Relaxed crystal structures

Hf8C7 (Fm-3m), relaxed in r2SCAN:
{"group": "Fm-3m", "cell": {"a": 9.272}, "sites": [["Hf", "24e", 0.2556, 0, 0], ["Hf", "8c", 0.25, 0.25, 0.25], ["C", "4b", 0.5, 0.5, 0.5], ["C", "24d", 0, 0.25, 0.25]]}
